Relaxed point defects in BaLaAlO4 (P212121)

Each is one defect in a periodic cell, named by the atoms that it adds and removes. Nearby atoms may have rearranged, and its site needn't be the most stable one. Unless it was free, the lattice is the bulk crystal's, which may come from another functional.

One O vacancy (Al16Ba16La16O63, charge +2), relaxed in r2SCAN:
111
Lattice="0 7.2801 -9.8586 0 7.2801 9.8586 11.661 7.2801 0" pbc="T T T"
Al 11.589 14.765 -8.989
O 1.439 7.231 -8.12
La 3.155 9.005 -7.981
O 10.278 14.089 -8.016
La 8.658 12.742 -6.866
O 7.199 10.338 -6.744
O 4.365 10.755 -6.611
Al 5.908 11.049 -5.77
Ba 0.007 7.931 -5.681
O 2.885 8.016 -5.687
O 8.752 15.134 -5.687
O 6.497 12.681 -5.509
O 0.668 5.416 -5.411
O 9.416 12.717 -4.402
O 3.647 12.751 -4.445
O 5.874 10.278 -4.179
O 11.653 17.711 -4.169
Al 3.014 7.138 -4.141
Ba 8.835 10.214 -4.144
Ba 2.953 10.34 -4.09
Al 8.834 14.337 -4.114
O 7.468 7.145 -3.294
O 1.509 7.395 -3.251
O 7.326 14.667 -3.254
O 10.134 15.067 -3.158
O 4.343 7.763 -3.15
La 5.776 12.697 -3.022
La 11.567 12.699 -2.987
La 5.927 9.089 -1.968
La 0.102 1.803 -1.923
La 0.084 9.07 -1.944
La 5.883 16.349 -1.931
O 1.495 4.098 -1.786
O 1.543 11.388 -1.773
O 7.347 11.383 -1.844
O 4.329 11.006 -1.711
O 10.168 10.981 -1.714
O 10.133 18.324 -1.676
Al 8.65 10.712 -0.86
Ba 8.695 13.934 -0.853
Al 2.787 3.421 -0.792
Ba 2.855 6.646 -0.832
Ba 8.67 6.625 -0.815
O 5.834 6.671 -0.802
Al 2.845 10.695 -0.806
Ba 2.905 13.878 -0.828
O 5.794 13.941 -0.761
O 11.632 13.957 -0.784
Al 8.635 17.986 -0.802
O 0.007 13.926 -0.687
O 2.214 9.096 -0.516
O 8.065 9.094 -0.548
O 8.017 16.378 -0.488
O 5.146 9.095 0.423
O 11.025 9.102 0.516
O 5.137 16.344 0.524
O 10.937 16.367 0.453
O 8.696 11.53 0.709
Ba 5.806 4.272 0.785
Al 5.764 7.493 0.761
O 2.904 11.506 0.764
Ba 5.757 11.53 0.778
Al 5.754 14.727 0.815
Al 11.572 14.769 0.791
O 8.689 18.791 0.772
O 2.774 4.115 0.855
Ba 11.578 11.611 0.854
Ba 11.593 18.805 0.876
O 1.431 7.241 1.65
O 4.45 6.83 1.724
O 7.246 7.157 1.656
O 7.245 14.416 1.684
O 4.429 14.108 1.824
O 10.273 14.058 1.767
La 3.01 9.13 1.921
La 8.832 9.069 1.909
La 8.847 16.373 1.945
La 8.571 12.725 2.818
La 2.973 5.546 2.947
La 2.789 12.737 2.995
O 1.404 10.43 3.118
O 7.201 10.37 3.082
O 10.214 10.681 3.177
O 4.42 10.846 3.233
O 10.243 18.061 3.254
O 0.851 5.106 3.802
Ba 0.132 7.781 4.099
Ba 5.914 7.898 4.09
Al 0.095 11.065 4.125
Al 5.938 11.087 4.092
O 8.844 15.066 4.144
O 2.977 7.874 4.165
Ba 5.944 15.129 4.168
Al 11.169 11.483 4.377
O 6.665 12.65 4.437
O 9.884 12.656 5.132
O 3.631 12.814 5.341
Al 3.053 7.078 5.746
O 0.045 10.238 5.688
Ba 2.989 10.308 5.727
O 5.845 10.297 5.679
Al 8.979 14.211 5.67
Ba 8.667 10.215 5.776
O 1.507 7.259 6.567
O 10.215 14.855 6.748
O 4.314 7.765 6.754
La 5.737 12.708 6.881
La 11.615 12.738 7.127
O 7.344 11.363 8.036
O 4.306 11.053 8.233
O 2.263 9.049 9.301

One O vacancy (Al16Ba16La16O63), relaxed in r2SCAN:
111
Lattice="0 7.2801 -9.8586 0 7.2801 9.8586 11.661 7.2801 0" pbc="T T T"
Al 11.559 14.761 -9.033
O 1.408 7.201 -8.165
O 10.256 14.093 -8.044
La 3.001 9.124 -7.92
La 8.667 12.764 -6.864
O 7.251 10.431 -6.729
O 1.438 10.482 -6.697
O 4.451 10.801 -6.643
Al 5.943 11.104 -5.753
O 2.952 7.893 -5.688
Ba 0.072 7.99 -5.728
O 8.76 15.153 -5.685
O 0.684 5.456 -5.43
O 6.526 12.722 -5.429
O 3.578 12.728 -4.492
O 9.443 12.75 -4.411
O 5.865 10.31 -4.174
O 0.051 10.394 -4.168
Al 3.017 7.085 -4.115
Ba 2.964 10.276 -4.13
Ba 8.817 10.282 -4.126
Al 8.845 14.364 -4.106
O 1.51 7.392 -3.247
O 7.329 7.384 -3.239
O 7.337 14.655 -3.234
O 4.316 7.75 -3.118
O 10.149 15.063 -3.138
La 5.743 12.713 -2.989
La 11.575 12.729 -2.998
La 5.917 9.08 -1.951
La 5.913 16.348 -1.95
La 0.08 1.811 -1.946
La 0.093 9.092 -1.943
O 1.518 4.131 -1.822
O 1.501 11.4 -1.782
O 7.345 11.409 -1.808
O 4.315 11.028 -1.699
O 10.153 11.011 -1.699
O 10.142 18.285 -1.682
Al 2.816 3.442 -0.839
Ba 2.856 6.653 -0.819
O 5.803 6.663 -0.761
Ba 8.672 6.655 -0.79
Al 2.816 10.726 -0.815
Al 8.648 10.729 -0.821
Ba 2.847 13.925 -0.808
O 5.794 13.946 -0.755
Ba 8.681 13.931 -0.801
O 11.628 13.956 -0.761
Al 8.634 18.001 -0.814
O 11.625 21.226 -0.742
O 2.208 1.831 -0.524
O 2.216 9.112 -0.497
O 8.033 9.122 -0.496
O 8.023 16.394 -0.484
O 5.123 9.084 0.486
O 10.964 9.092 0.488
O 5.115 16.358 0.488
O 10.962 16.375 0.48
O 2.892 4.242 0.738
Ba 5.788 4.258 0.792
Al 5.734 7.475 0.808
O 2.888 11.531 0.759
Ba 5.773 11.548 0.81
O 8.729 11.537 0.753
Ba 11.606 11.558 0.809
Al 5.728 14.75 0.821
Al 11.561 14.764 0.812
O 8.709 18.813 0.756
Ba 11.597 18.832 0.82
O 1.402 7.185 1.69
O 7.235 7.177 1.686
O 7.233 14.455 1.697
O 4.431 6.802 1.793
O 4.424 14.081 1.812
O 10.244 14.107 1.795
La 2.999 9.12 1.94
La 8.844 9.118 1.949
La 8.84 16.39 1.947
La 2.887 5.453 2.936
La 8.693 12.747 2.996
La 2.819 12.763 2.986
O 1.406 10.447 3.117
O 7.233 10.438 3.11
O 4.426 10.824 3.239
O 10.256 18.104 3.238
O 10.252 10.736 3.257
Al 0.105 3.987 4.101
Ba 0.071 7.861 4.131
Ba 5.901 7.91 4.115
Al 0.103 11.111 4.11
Al 5.938 11.111 4.107
Ba 5.898 15.177 4.12
O 2.931 7.88 4.165
O 8.797 15.152 4.179
O 6.556 12.715 4.44
O 3.619 12.753 5.419
O 9.444 12.754 5.47
Al 3.003 7.06 5.73
O 0.043 10.296 5.679
Ba 2.981 10.284 5.722
O 5.865 10.296 5.677
Ba 8.822 10.281 5.727
Al 8.842 14.37 5.764
O 1.475 7.317 6.574
O 4.301 7.721 6.731
O 10.13 15.055 6.761
La 5.748 12.716 6.869
La 11.521 12.697 6.941
O 7.334 11.393 8.055
O 4.325 11.007 8.151

One O vacancy (Al16Ba16La16O63, charge -2), loosely relaxed in r2SCAN:
111
Lattice="0 7.2801 -9.8586 0 7.2801 9.8586 11.661 7.2801 0" pbc="T T T"
Al 11.567 14.786 -9.039
O 1.394 7.177 -8.156
O 10.248 14.117 -8.075
La 3 9.111 -7.914
La 8.699 12.747 -6.878
O 7.168 10.524 -6.774
O 1.421 10.496 -6.686
O 4.487 10.567 -6.737
O 2.939 7.88 -5.677
Ba 0.072 8.018 -5.725
Ba 5.883 8.011 -5.74
Al 5.824 11.285 -5.692
O 8.76 15.159 -5.681
O 0.695 5.48 -5.537
O 7 12.627 -5.237
O 4.494 12.565 -5.13
O 3.518 5.445 -4.376
O 9.632 12.819 -4.38
O 0.006 3.118 -4.159
O 5.87 10.292 -4.165
Ba 2.994 10.428 -4.156
O 0.08 10.476 -4.167
Al 3.001 7.101 -4.098
Ba 8.738 10.416 -4.149
Al 8.85 14.363 -4.106
O 1.491 7.432 -3.246
O 7.299 7.392 -3.237
O 7.359 14.639 -3.185
O 4.278 14.856 -3.166
O 4.313 7.729 -3.102
O 10.118 15.162 -3.138
La 5.743 12.707 -2.959
La 11.607 12.744 -3.004
La 5.918 9.074 -1.957
La 5.898 16.307 -1.977
La 0.048 1.856 -1.947
La 0.088 9.134 -1.937
O 1.507 4.134 -1.788
O 7.32 11.377 -1.77
O 4.267 11.004 -1.701
O 10.123 11.09 -1.678
O 10.124 18.312 -1.711
O 1.401 11.336 -1.648
Al 2.812 3.425 -0.836
Ba 2.846 6.629 -0.805
Ba 8.683 6.637 -0.823
O 5.799 6.65 -0.769
Al 2.795 10.702 -0.776
Al 8.643 10.731 -0.793
Ba 2.851 13.931 -0.809
Ba 8.696 13.94 -0.787
O 11.613 13.981 -0.757
Al 8.626 17.999 -0.84
O 11.633 21.252 -0.753
O 5.808 13.905 -0.734
O 2.191 1.83 -0.495
O 8.066 9.108 -0.48
O 8.003 16.4 -0.485
O 2.25 9.073 -0.445
O 5.092 16.317 0.405
O 5.159 9.079 0.488
O 10.971 9.124 0.531
O 10.953 16.408 0.475
O 2.908 4.243 0.729
O 8.714 18.81 0.729
Ba 5.786 4.198 0.79
Al 5.735 7.456 0.802
O 2.893 11.506 0.797
Ba 5.764 11.542 0.837
O 8.713 11.551 0.775
Ba 11.606 11.586 0.829
Al 5.719 14.738 0.822
Al 11.538 14.793 0.815
Ba 11.597 18.864 0.806
O 7.209 7.125 1.708
O 1.371 7.202 1.697
O 7.219 14.482 1.714
O 4.408 6.792 1.755
O 4.418 14.08 1.819
O 10.191 14.153 1.77
La 3.011 9.073 1.962
La 8.828 9.107 1.971
La 8.789 16.433 1.959
La 2.88 5.429 2.958
La 2.825 12.758 3.025
La 8.685 12.762 3.024
O 7.233 10.478 3.092
O 1.4 10.369 3.17
O 10.259 18.089 3.23
O 10.223 10.686 3.283
O 4.403 10.773 3.26
Al 0.074 4.029 4.076
Ba 0.059 7.902 4.126
Al 0.099 11.129 4.104
Al 5.922 11.061 4.11
O 2.943 7.732 4.181
Ba 5.83 7.705 4.174
O 8.76 15.212 4.187
O 6.45 12.704 4.451
O 9.372 12.783 5.452
Ba 2.964 10.139 5.722
O 5.863 10.219 5.664
Ba 8.826 10.284 5.728
Al 2.834 6.867 5.792
Al 8.817 14.412 5.765
O 1.42 7.729 6.564
La 5.71 12.709 6.842
O 10.101 15.078 6.762
La 11.618 12.746 6.897
O 7.311 11.376 8.033
O 4.307 10.957 8.121

One O vacancy (Al16Ba16La16O63, charge -1, atomic moments summing to 0.4 μB), relaxed in r2SCAN:
111
Lattice="0 7.2801 -9.8586 0 7.2801 9.8586 11.661 7.2801 0" pbc="T T T"
Al 11.559 14.762 -9.031
O 1.405 7.203 -8.157
O 10.255 14.087 -8.048
La 3.004 9.13 -7.903
La 8.668 12.758 -6.861
O 1.43 10.429 -6.674
O 7.236 10.411 -6.735
O 4.441 10.824 -6.64
O 2.974 7.894 -5.685
Ba 0.071 8.023 -5.726
Al 5.939 11.103 -5.75
O 8.746 15.118 -5.69
O 0.671 5.453 -5.434
O 6.569 12.705 -5.428
O 3.726 12.773 -4.453
O 9.44 12.737 -4.393
Ba 2.928 10.345 -4.159
O 5.871 10.297 -4.176
O 0.021 10.403 -4.175
Al 3.026 7.097 -4.11
Ba 8.822 10.27 -4.128
Al 8.841 14.354 -4.103
O 1.512 7.406 -3.255
O 7.328 7.381 -3.238
O 7.338 14.66 -3.23
O 4.327 7.729 -3.1
O 10.149 15.062 -3.146
La 5.752 12.716 -2.984
La 11.575 12.732 -3.011
La 0.097 9.107 -1.965
La 5.91 9.091 -1.951
La 0.084 1.806 -1.949
La 5.918 16.356 -1.948
O 1.523 4.131 -1.832
O 1.508 11.405 -1.783
O 7.342 11.4 -1.796
O 4.323 11.037 -1.696
O 10.143 11.01 -1.717
O 10.136 18.29 -1.693
Al 2.811 3.448 -0.834
Ba 2.849 6.654 -0.816
O 5.794 6.661 -0.756
Ba 8.677 6.651 -0.794
Al 2.824 10.733 -0.818
Al 8.652 10.718 -0.821
Ba 2.851 13.941 -0.801
Ba 8.688 13.922 -0.796
O 11.641 13.963 -0.778
Al 8.636 17.999 -0.818
O 5.797 13.949 -0.75
O 11.636 21.221 -0.734
O 2.198 1.845 -0.496
O 2.234 9.116 -0.507
O 8.031 9.112 -0.506
O 8.033 16.389 -0.488
O 10.978 16.406 0.433
O 5.132 9.092 0.486
O 10.948 9.082 0.476
O 5.12 16.362 0.491
O 2.874 4.254 0.741
Ba 5.774 4.267 0.807
Al 5.722 7.475 0.812
O 2.891 11.534 0.757
O 8.736 11.525 0.755
Ba 11.62 11.541 0.816
Ba 5.785 11.555 0.821
Al 5.728 14.754 0.825
Al 11.552 14.788 0.783
O 8.707 18.812 0.752
Ba 11.598 18.844 0.814
O 1.384 7.239 1.682
O 7.217 7.153 1.689
O 10.178 14.173 1.707
O 7.229 14.455 1.702
O 4.404 6.822 1.793
O 4.424 14.082 1.813
La 3 9.128 1.936
La 8.849 16.383 1.941
La 8.835 9.099 1.954
La 2.814 5.464 2.95
La 8.754 12.735 2.994
La 2.814 12.765 2.996
O 7.222 10.419 3.106
O 1.416 10.465 3.108
O 4.427 10.833 3.241
O 10.255 18.112 3.23
O 10.22 10.612 3.287
Al 0.083 4.017 4.067
Ba 0.081 7.763 4.12
Ba 5.878 7.877 4.123
Al 0.103 11.097 4.104
Al 5.943 11.105 4.107
Ba 5.913 15.168 4.117
O 2.928 7.88 4.177
O 8.804 15.135 4.177
O 6.567 12.706 4.45
O 3.606 12.755 5.422
O 9.442 12.744 5.48
Al 3.012 7.058 5.747
O 0.041 10.296 5.677
Ba 2.978 10.27 5.722
O 5.859 10.291 5.677
Ba 8.827 10.265 5.714
Al 8.841 14.36 5.766
O 1.511 7.359 6.634
O 4.298 7.767 6.75
O 10.126 15.052 6.762
La 5.741 12.715 6.87
La 11.535 12.696 6.925
O 7.327 11.393 8.061
O 4.321 11.012 8.161

One O vacancy (Al16Ba16La16O63, charge +1, atomic moments summing to 0.4 μB), relaxed in r2SCAN:
111
Lattice="0 7.2801 -9.8586 0 7.2801 9.8586 11.661 7.2801 0" pbc="T T T"
Al 11.56 14.759 -9.021
O 1.41 7.217 -8.15
O 10.268 14.087 -8.021
La 3.015 9.126 -7.924
La 8.659 12.76 -6.868
O 7.253 10.446 -6.732
O 4.451 10.8 -6.655
Al 5.938 11.103 -5.756
Ba 0.053 7.904 -5.722
O 2.928 7.915 -5.685
O 8.761 15.178 -5.682
O 0.706 5.437 -5.415
O 6.503 12.726 -5.423
O 3.507 12.716 -4.507
O 9.46 12.77 -4.425
O 5.86 10.305 -4.179
O 0.071 10.437 -4.167
Al 3.013 7.09 -4.118
Ba 2.977 10.262 -4.115
Ba 8.807 10.293 -4.126
Al 8.846 14.379 -4.107
O 7.353 7.345 -3.246
O 1.506 7.384 -3.24
O 7.337 14.654 -3.231
O 4.315 7.753 -3.12
O 10.15 15.084 -3.138
La 5.741 12.711 -2.99
La 11.573 12.722 -2.983
La 5.918 9.076 -1.954
La 5.905 16.342 -1.955
La 0.076 1.812 -1.942
La 0.09 9.075 -1.914
O 1.514 4.126 -1.819
O 1.497 11.387 -1.77
O 7.344 11.416 -1.821
O 4.312 11.018 -1.696
O 10.154 11.012 -1.696
O 10.144 18.287 -1.677
Al 2.819 3.436 -0.844
Ba 2.866 6.652 -0.819
O 5.81 6.667 -0.767
Ba 8.661 6.661 -0.793
Al 2.816 10.717 -0.806
Al 8.64 10.735 -0.827
Ba 2.862 13.921 -0.801
O 5.791 13.949 -0.75
Ba 8.673 13.942 -0.805
O 11.63 13.954 -0.751
Al 8.632 18.002 -0.812
O 11.63 21.213 -0.728
O 2.204 1.827 -0.526
O 2.207 9.105 -0.477
O 8.023 9.129 -0.499
O 8.008 16.4 -0.479
O 5.117 9.079 0.482
O 10.956 9.085 0.488
O 5.096 16.358 0.492
O 10.953 16.355 0.499
O 2.906 4.235 0.733
O 8.72 11.545 0.744
Ba 5.798 4.252 0.777
Al 5.745 7.477 0.803
O 2.891 11.528 0.765
Ba 5.769 11.542 0.796
Ba 11.604 11.557 0.776
Al 11.566 14.748 0.833
Al 5.725 14.755 0.824
O 8.71 18.815 0.757
Ba 11.595 18.818 0.841
O 1.402 7.154 1.718
O 7.245 7.182 1.682
O 7.231 14.463 1.7
O 4.453 6.789 1.787
O 4.422 14.092 1.821
O 10.273 14.072 1.832
La 3 9.124 1.948
La 8.83 9.113 1.935
La 8.838 16.4 1.953
La 2.934 5.474 2.915
La 2.83 12.762 2.982
La 8.646 12.762 2.957
O 1.393 10.424 3.12
O 7.229 10.44 3.099
O 1.446 3.364 3.161
O 4.427 10.829 3.236
O 10.248 10.779 3.226
O 10.255 18.101 3.245
Al 0.054 3.872 4.096
Ba 0.06 7.899 4.146
Ba 5.907 7.92 4.116
Al 0.102 11.106 4.115
Al 5.938 11.112 4.103
Ba 5.9 15.174 4.138
O 2.933 7.884 4.162
O 8.797 15.178 4.179
O 6.578 12.708 4.45
O 3.632 12.767 5.397
O 9.56 12.776 5.378
Al 2.997 7.063 5.726
O 0.035 10.276 5.677
Ba 2.983 10.301 5.715
O 5.866 10.291 5.672
Ba 8.792 10.312 5.731
Al 8.869 14.359 5.745
O 1.45 7.293 6.544
O 4.295 7.699 6.733
O 10.142 15.036 6.771
La 5.745 12.72 6.87
La 11.523 12.705 7.014
O 7.35 11.399 8.034
O 4.324 11.001 8.139

One O vacancy (Al16Ba16La16O63, charge -4), loosely relaxed in r2SCAN:
111
Lattice="0 7.2801 -9.8586 0 7.2801 9.8586 11.661 7.2801 0" pbc="T T T"
Ba 5.779 11.476 -9.058
Al 11.566 14.79 -9.037
O 1.376 7.184 -8.127
O 10.238 14.112 -8.09
La 2.992 9.109 -7.897
La 8.686 12.751 -6.871
O 7.156 10.522 -6.765
O 1.395 10.427 -6.699
O 4.474 10.599 -6.742
O 2.967 7.839 -5.692
Ba 5.888 8.016 -5.738
Ba 0.079 8.053 -5.72
Al 5.796 11.3 -5.685
O 8.743 15.133 -5.693
O 0.663 5.468 -5.537
O 6.978 12.626 -5.228
O 4.454 12.607 -5.126
O 3.491 5.431 -4.364
O 9.602 12.815 -4.353
O 5.842 10.3 -4.165
Ba 8.723 10.417 -4.151
O 11.636 10.407 -4.15
O 0.056 10.502 -4.181
Al 3.011 7.105 -4.098
Ba 2.918 10.601 -4.133
Al 8.841 14.372 -4.106
O 1.497 7.437 -3.256
O 7.311 7.392 -3.239
O 7.362 14.678 -3.188
O 10.124 15.173 -3.162
O 4.338 7.677 -3.094
La 11.61 12.737 -3.032
La 5.669 12.714 -2.936
La 0.054 1.853 -1.968
La 5.908 16.321 -1.994
La 0.102 9.135 -1.949
La 5.895 9.083 -1.946
O 1.506 4.137 -1.802
O 7.294 11.35 -1.753
O 10.102 11.092 -1.7
O 10.123 18.307 -1.714
O 4.311 10.964 -1.617
O 1.397 11.268 -1.624
Al 2.803 3.428 -0.839
Ba 2.848 6.62 -0.807
O 5.799 6.646 -0.765
Ba 8.7 6.63 -0.841
Al 8.637 10.717 -0.8
Ba 8.685 13.933 -0.799
Ba 2.885 13.977 -0.817
O 11.62 13.989 -0.781
Al 8.632 17.998 -0.836
Al 2.809 10.687 -0.747
O 5.818 13.917 -0.728
O 0.002 13.971 -0.743
O 2.152 1.857 -0.456
O 8.07 9.09 -0.491
O 8.019 16.398 -0.477
O 2.295 9.051 -0.415
O 5.078 16.316 0.408
O 10.986 16.437 0.428
O 5.201 9.086 0.521
O 10.94 9.109 0.506
O 2.898 4.255 0.714
O 8.717 18.814 0.731
Al 5.735 7.449 0.807
O 2.881 11.509 0.816
O 8.723 11.537 0.768
Ba 5.771 11.552 0.844
Ba 11.616 11.559 0.812
Al 5.723 14.745 0.83
Al 11.532 14.813 0.786
Ba 11.607 18.879 0.811
O 4.387 6.811 1.737
O 7.205 7.09 1.705
O 1.36 7.221 1.673
O 10.132 14.207 1.675
O 7.224 14.501 1.715
O 4.438 14.063 1.831
La 3.015 9.071 1.983
La 8.819 9.09 1.976
La 8.832 16.427 1.971
La 2.808 5.448 2.924
La 2.822 12.753 3.046
La 8.748 12.753 3.001
O 7.24 10.492 3.093
O 1.408 10.377 3.175
O 10.246 18.127 3.22
O 10.204 10.55 3.307
O 4.416 10.784 3.264
Al 0.057 4.053 4.02
Ba 0.108 7.694 4.146
Al 0.091 11.099 4.102
Al 5.935 11.08 4.111
O 2.958 7.726 4.186
Ba 5.794 7.687 4.195
O 8.764 15.221 4.188
O 6.451 12.723 4.462
O 9.403 12.795 5.422
Ba 2.955 10.083 5.708
O 5.881 10.258 5.671
Ba 8.843 10.303 5.719
Al 2.87 6.788 5.827
Al 8.828 14.41 5.758
O 4.332 7.691 6.648
O 1.492 7.777 6.61
La 5.701 12.708 6.834
O 10.104 15.063 6.774
La 0.052 5.466 6.902
O 7.317 11.389 8.045
O 4.301 10.958 8.126

One O vacancy (Al16Ba16La16O63, charge -3, atomic moments summing to 0.4 μB), loosely relaxed in r2SCAN:
111
Lattice="0 7.2801 -9.8586 0 7.2801 9.8586 11.661 7.2801 0" pbc="T T T"
Ba 5.791 11.477 -9.062
Al 11.563 14.787 -9.041
O 1.382 7.177 -8.146
O 10.238 14.113 -8.087
La 2.988 9.106 -7.901
La 8.691 12.742 -6.871
O 7.157 10.524 -6.768
O 1.398 10.452 -6.692
O 4.475 10.588 -6.743
O 2.955 7.861 -5.685
Ba 0.076 8.026 -5.726
Ba 5.882 8.019 -5.739
Al 5.804 11.298 -5.694
O 8.752 15.145 -5.687
O 0.682 5.464 -5.538
O 6.987 12.63 -5.236
O 4.475 12.598 -5.139
O 3.508 5.443 -4.371
O 9.618 12.816 -4.363
O 5.853 10.299 -4.172
O 11.653 10.393 -4.154
O 0.06 10.487 -4.179
Al 3.011 7.109 -4.098
Ba 8.729 10.415 -4.149
Ba 2.956 10.543 -4.14
Al 8.845 14.368 -4.106
O 1.497 7.435 -3.254
O 7.306 7.392 -3.237
O 7.362 14.662 -3.184
O 10.122 15.166 -3.151
O 4.332 7.702 -3.097
La 11.614 12.742 -3.019
La 5.701 12.71 -2.949
La 0.056 1.853 -1.956
La 5.904 9.087 -1.955
La 5.897 16.32 -1.985
La 0.094 9.127 -1.946
O 1.505 4.134 -1.792
O 7.31 11.367 -1.762
O 10.115 11.088 -1.691
O 10.127 18.316 -1.714
O 4.296 10.969 -1.646
O 1.402 11.299 -1.638
Al 2.808 3.425 -0.836
Ba 2.848 6.627 -0.818
Ba 8.683 6.638 -0.829
O 5.8 6.651 -0.766
Al 2.802 10.69 -0.758
Al 8.642 10.724 -0.799
Ba 8.689 13.932 -0.798
Ba 2.868 13.957 -0.815
O 11.616 13.982 -0.769
Al 8.633 18.001 -0.838
O 11.643 21.246 -0.751
O 5.811 13.911 -0.731
O 2.172 1.842 -0.475
O 8.07 9.099 -0.485
O 8.017 16.399 -0.485
O 2.267 9.06 -0.429
O 5.085 16.319 0.408
O 10.969 16.425 0.448
O 5.181 9.08 0.51
O 10.955 9.115 0.515
O 2.902 4.251 0.722
O 8.72 18.815 0.729
Al 5.737 7.451 0.807
O 2.884 11.504 0.809
Ba 5.771 11.543 0.837
O 8.722 11.545 0.768
Ba 11.608 11.571 0.822
Al 5.721 14.742 0.826
Al 11.533 14.805 0.797
Ba 11.6 18.869 0.825
O 4.398 6.798 1.745
O 7.208 7.104 1.708
O 1.362 7.216 1.686
O 10.155 14.193 1.716
O 7.221 14.487 1.714
O 4.428 14.071 1.824
La 3.013 9.07 1.974
La 8.821 9.101 1.976
La 8.803 16.431 1.965
La 2.832 5.443 2.944
La 2.82 12.763 3.036
La 8.727 12.756 3.014
O 7.234 10.487 3.09
O 1.404 10.362 3.177
O 10.254 18.096 3.228
O 10.21 10.607 3.301
O 4.407 10.782 3.265
Al 0.06 4.041 4.044
Ba 0.093 7.791 4.142
Al 0.097 11.105 4.105
Al 5.929 11.074 4.109
O 2.943 7.732 4.188
Ba 5.818 7.693 4.186
O 8.765 15.213 4.188
O 6.452 12.717 4.453
O 9.378 12.783 5.447
Ba 2.967 10.109 5.726
O 5.876 10.248 5.669
Ba 8.827 10.289 5.717
Al 2.864 6.829 5.816
Al 8.821 14.409 5.762
O 1.464 7.753 6.594
O 4.314 7.654 6.665
La 5.705 12.71 6.845
O 10.106 15.066 6.765
La 0.011 5.463 6.878
O 7.319 11.386 8.039
O 4.306 10.966 8.129

One O vacancy (Al16Ba16La16O63, charge +2), relaxed in HSE06:
111
Lattice="0 7.2801 -9.8586 0 7.2801 9.8586 11.661 7.2801 0" pbc="T T T"
Al 11.581 14.786 -8.976
O 1.426 7.272 -8.09
La 3.148 9.026 -7.968
O 10.27 14.12 -7.994
La 8.651 12.768 -6.859
O 7.189 10.36 -6.738
O 4.356 10.795 -6.608
Al 5.903 11.071 -5.761
Ba 0.01 7.932 -5.662
O 2.878 8.051 -5.663
O 8.75 15.165 -5.671
O 6.502 12.698 -5.484
O 0.681 5.437 -5.386
O 9.428 12.741 -4.41
O 3.658 12.775 -4.448
O 5.857 10.291 -4.174
O 11.629 17.706 -4.167
Al 3.014 7.16 -4.125
Ba 8.834 10.255 -4.144
Ba 2.953 10.374 -4.084
Al 8.835 14.356 -4.102
O 7.468 7.145 -3.275
O 1.51 7.402 -3.227
O 7.323 14.666 -3.239
O 4.345 7.766 -3.127
O 10.138 15.064 -3.133
La 5.768 12.716 -3.013
La 11.571 12.715 -2.977
La 5.906 9.108 -1.952
La 0.097 1.819 -1.915
La 0.072 9.082 -1.928
La 5.869 16.362 -1.92
O 1.481 4.102 -1.784
O 1.536 11.39 -1.782
O 7.331 11.389 -1.848
O 4.32 11.008 -1.708
O 10.155 10.985 -1.71
O 10.122 18.332 -1.665
Al 8.632 10.729 -0.854
Al 2.771 3.436 -0.78
Ba 2.837 6.677 -0.816
O 5.823 6.683 -0.782
Ba 8.648 6.658 -0.797
Al 2.833 10.712 -0.8
Ba 2.891 13.909 -0.812
Ba 8.673 13.967 -0.83
O 11.637 13.97 -0.763
Al 8.618 18.008 -0.793
O 0.011 13.933 -0.667
O 5.777 13.95 -0.738
O 2.207 9.114 -0.487
O 8.037 9.117 -0.524
O 7.997 16.402 -0.464
O 5.125 9.11 0.429
O 11.002 9.114 0.502
O 5.112 16.363 0.522
O 10.926 16.381 0.463
O 8.682 11.554 0.711
Ba 5.789 4.283 0.791
Al 5.751 7.513 0.777
O 2.897 11.536 0.765
Ba 5.733 11.538 0.787
Ba 11.557 11.623 0.842
Al 5.734 14.748 0.832
Al 11.565 14.785 0.813
O 8.673 18.82 0.78
O 2.753 4.136 0.867
Ba 11.579 18.809 0.876
O 4.439 6.854 1.746
O 7.234 7.197 1.679
O 1.427 7.274 1.676
O 7.225 14.444 1.708
O 4.405 14.147 1.849
O 10.266 14.075 1.789
La 8.824 9.097 1.921
La 2.997 9.156 1.935
La 8.833 16.395 1.959
La 8.569 12.751 2.828
La 2.961 5.574 2.955
La 2.793 12.757 3.009
O 7.198 10.4 3.086
O 1.41 10.472 3.122
O 10.226 10.728 3.159
O 4.415 10.879 3.233
O 10.245 18.104 3.254
O 0.868 5.135 3.873
Ba 0.138 7.793 4.118
Ba 5.914 7.908 4.11
Al 0.097 11.092 4.133
Al 5.932 11.109 4.1
O 2.97 7.9 4.183
Ba 5.945 15.142 4.19
O 8.838 15.096 4.169
Al 11.17 11.498 4.387
O 6.659 12.67 4.454
O 9.881 12.672 5.141
O 3.629 12.838 5.343
O 0.042 10.255 5.691
Ba 2.992 10.341 5.729
O 5.83 10.312 5.684
Al 8.979 14.233 5.687
Al 3.051 7.095 5.759
Ba 8.664 10.238 5.783
O 1.507 7.261 6.589
O 4.307 7.778 6.777
O 10.218 14.861 6.771
La 5.737 12.727 6.893
La 11.606 12.745 7.144
O 7.322 11.371 8.038
O 4.29 11.065 8.241
O 2.243 9.067 9.325
